Relaxed structures from a DFT study of the aqueous cleavage of the Si-N bond of SiH(NH2)2-NHSiH3 (a cluster model of hydrogen-rich nitride or polysilazane) by HF with H3O⁺; 3 further explicit waters, its parts already together

They can include metastable forms and fragments. Learned potentials proposed many of the starting structures.

The reactants' complex (1 F, 19 H, 3 N, 4 O and 2 Si atoms, charge +1, singlet), relaxed in B3LYP-D4 in a continuum of water:
29
pbc="F F F"
N 0.243 0.513 -1.339
Si 1.605 -0.629 -0.874
N 0.736 -1.976 -0.262
N 2.573 0.07 0.327
Si 4.156 0.788 0.212
F -1.908 -1.042 -2.231
O -3.175 -0.867 -0.227
O -3.469 1.8 0.073
O -1.2 -1.14 1.628
O -0.921 1.513 1.06
H 0.558 1.268 -1.962
H -0.17 0.97 -0.49
H 2.375 -0.787 -2.118
H 0.065 -2.425 -0.891
H 1.297 -2.701 0.19
H 2.148 0.108 1.259
H 5.097 0.132 1.154
H 4.62 0.601 -1.181
H 4.113 2.236 0.534
H -0.541 0.018 -1.816
H -2.538 -1.053 0.51
H -2.489 -0.975 -1.34
H -3.399 0.098 -0.123
H -4.107 2.085 0.745
H -2.585 1.872 0.505
H -0.466 -1.505 1.067
H -1.223 -1.671 2.439
H -0.987 0.626 1.49
H -0.409 2.073 1.663

The products' complex (1 F, 19 H, 3 N, 4 O and 2 Si atoms, charge +1, singlet), relaxed in B3LYP-D4 in a continuum of water:
29
pbc="F F F"
N -1.223 2.044 1.806
Si -0.385 1.63 0.109
N 0.487 1.373 -1.623
N 1.578 -1.705 -0.515
Si 0.683 -2.781 -1.561
F 0.66 2.867 0.371
O 3.318 0.568 -1.568
O 0.006 0.138 0.662
O -1.671 -1.708 1.849
O -3.541 0.28 2.175
H -0.595 1.909 2.607
H -2.062 1.455 1.976
H -1.649 1.931 -0.59
H 0.023 0.643 -2.176
H 1.493 1.126 -1.58
H 1.996 -2.151 0.306
H 1.504 -3.853 -2.184
H 0.089 -1.95 -2.636
H -0.387 -3.411 -0.751
H 0.6 -0.517 0.16
H 3.874 0.99 -0.894
H 0.424 2.231 -2.182
H -1.538 3.02 1.844
H -1.866 -2.36 1.158
H 3.796 0.705 -2.401
H -2.974 -0.526 2.104
H -1.049 -1.071 1.426
H 2.306 -1.139 -0.968
H -3.899 0.259 3.075

An intermediate (1 F, 19 H, 3 N, 4 O and 2 Si atoms, charge +1, singlet), relaxed in B3LYP-D4 in a continuum of water:
29
pbc="F F F"
N 0.701 -1.012 -1.219
Si 1.306 0.855 -0.925
N -0.484 1.316 -0.728
N 2.163 0.365 0.481
Si 3.015 1.393 1.591
F 1.73 2.495 -0.685
O -2.335 -0.116 -2.343
O -2.753 -2.326 -0.791
O -1.123 0.741 2.042
O -0.862 -1.838 1.127
H 0.081 -1.096 -2.032
H 0.202 -1.429 -0.413
H 1.78 0.865 -2.322
H -0.787 1.143 0.254
H -0.628 2.317 -0.897
H 2.144 -0.618 0.748
H 2.128 2.386 2.251
H 3.576 0.504 2.641
H 4.133 2.131 0.954
H 1.509 -1.613 -1.416
H -2.136 -2.189 -0.032
H -1.991 -0.424 -3.195
H -1.152 0.798 -1.346
H -3.639 -2.355 -0.399
H -2.52 -0.939 -1.824
H -1.976 1.004 2.423
H -0.453 1.087 2.654
H -0.962 -0.965 1.575
H -0.668 -2.48 1.825

An intermediate (1 F, 19 H, 3 N, 4 O and 2 Si atoms, charge +1, singlet), relaxed in B3LYP-D4 in a continuum of water:
29
pbc="F F F"
N -1.626 0.679 0.868
Si -0.478 0.6 -0.723
N 0.527 0.384 -2.399
N 1.038 0.82 0.249
Si 1.775 2.386 0.327
F -1.89 0.207 -1.621
O 0.399 -2.348 1.74
O -2.288 -2.701 -1.446
O -0.308 -1.246 -0.501
O 0.751 0.041 2.962
H -1.575 -0.151 1.467
H -2.609 0.793 0.604
H -0.673 2.073 -0.961
H 0.985 1.259 -2.675
H 1.264 -0.325 -2.335
H 1.723 0.066 0.15
H 2.073 2.99 -1.003
H 3.059 2.27 1.068
H 0.887 3.329 1.053
H 0.863 0.41 2.044
H 1.231 -2.842 1.676
H -2.794 -2.051 -1.961
H 0.595 -1.568 2.321
H -2.03 -3.382 -2.088
H -1.384 1.479 1.46
H 0.01 -1.663 0.37
H -1.045 -1.821 -0.871
H 1.598 0.2 3.405
H -0.079 0.113 -3.18

An intermediate (1 F, 19 H, 3 N, 4 O and 2 Si atoms, charge +1, singlet), relaxed in B3LYP-D4 in a continuum of water:
29
pbc="F F F"
N -2.063 0.695 0.624
Si -1.131 0.288 -1.052
N -0.164 -0.093 -2.732
N 0.587 0.837 -0.218
Si 1.004 2.572 -0.444
F -2.593 -0.212 -1.767
O 1.555 -2.018 2.76
O 1.618 -2.417 0.064
O -0.774 -1.305 -0.48
O 0.116 0.286 2.583
H -1.484 0.536 1.464
H -2.89 0.098 0.719
H -1.32 1.705 -1.506
H 0.079 0.752 -3.259
H 0.699 -0.633 -2.611
H 1.349 0.234 -0.55
H 2.308 2.814 0.211
H -0.061 3.363 0.203
H 1.092 2.834 -1.894
H 0.535 0.63 0.803
H 1.6 -2.256 1.798
H 0.727 -2.058 -0.189
H 0.627 -0.552 2.731
H 1.628 -3.333 -0.253
H -2.396 1.663 0.663
H 1.083 -2.752 3.182
H -1.45 -1.959 -0.704
H 0.483 0.933 3.203
H -0.764 -0.652 -3.348

An intermediate (1 F, 19 H, 3 N, 4 O and 2 Si atoms, charge +1, singlet), relaxed in B3LYP-D4 in a continuum of water:
29
pbc="F F F"
N -1.766 -1.963 -0.374
Si -0.9 -0.187 -0.541
N -0.039 1.61 -0.521
N -1.437 -0.016 -2.171
Si -1.279 1.211 -3.389
F 1.592 1.849 1.976
O 0.791 0.265 3.569
O 0.538 -0.946 -0.183
O 2.88 0.406 0
O 0.759 -2.068 2.313
H -2.782 -1.919 -0.503
H -1.41 -2.664 -1.034
H -1.733 0.276 0.591
H 0.4 1.762 0.401
H -0.719 2.37 -0.631
H -1.959 -0.818 -2.528
H -2.005 0.74 -4.59
H 0.143 1.468 -3.74
H -1.851 2.508 -2.94
H -1.61 -2.348 0.564
H 1.253 1.155 2.688
H 2.646 0.949 0.78
H 0.708 1.771 -1.206
H 1.396 -0.448 -0.179
H 1.387 0.202 4.333
H 3.598 -0.173 0.298
H -0.04 -2.587 2.492
H 0.775 -0.648 3.148
H 0.663 -1.759 1.379

An intermediate (1 F, 19 H, 3 N, 4 O and 2 Si atoms, charge +1, singlet), relaxed in B3LYP-D4 in a continuum of water:
29
pbc="F F F"
N 0.066 -1.045 -0.959
Si -0.651 0.112 0.301
N -2.424 -0.273 -0.392
N -0.955 -0.509 1.86
Si -0.087 -0.308 3.358
F 0.645 0.674 -2.861
O -1.97 0.746 -3.086
O 1.116 0.58 0.761
O 2.009 2.022 -1.155
O 2.607 -1.573 0.71
H -0.568 -1.777 -1.297
H 0.361 -0.461 -1.805
H -0.814 1.504 -0.141
H -3.133 0.275 0.109
H -2.458 0.038 -1.386
H -1.845 -0.994 1.977
H 0.136 1.122 3.683
H 1.232 -0.987 3.338
H -0.93 -0.923 4.411
H 0.912 -1.521 -0.612
H 3.509 -1.47 0.365
H -2.277 1.66 -3.185
H -2.732 -1.252 -0.357
H 1.519 1.237 0.074
H -0.977 0.804 -3.073
H 1.494 1.588 -1.903
H 1.73 2.95 -1.14
H 2.704 -2.05 1.551
H 1.781 -0.171 0.854

An intermediate (1 F, 19 H, 3 N, 4 O and 2 Si atoms, charge +1, singlet), relaxed in B3LYP-D4 in a continuum of water:
29
pbc="F F F"
N -1.655 -0.084 0.461
Si -0.639 0.468 -1.147
N 0.237 0.966 -2.854
N 0.66 1.292 -0.153
Si 0.564 3 0.103
F -1.828 -0.379 -2.091
O 1.163 -2.076 0.969
O -0.701 -3.743 1.739
O 0.314 -1.04 -1.122
O 1.004 0.093 2.334
H -1.259 -0.888 0.957
H -2.614 -0.337 0.206
H -1.486 1.72 -1.205
H 0.177 1.973 -3.032
H 1.231 0.72 -2.877
H 1.606 0.977 -0.383
H 0.451 3.808 -1.145
H 1.788 3.452 0.817
H -0.617 3.321 0.945
H 0.859 0.618 1.488
H 1.164 -1.287 1.621
H -0.363 -4.624 1.97
H 0.462 -2.731 1.29
H -1.16 -3.436 2.537
H -1.722 0.677 1.143
H 0.811 -1.655 0.05
H -0.076 -1.732 -1.675
H 1.833 0.426 2.709
H -0.203 0.501 -3.654
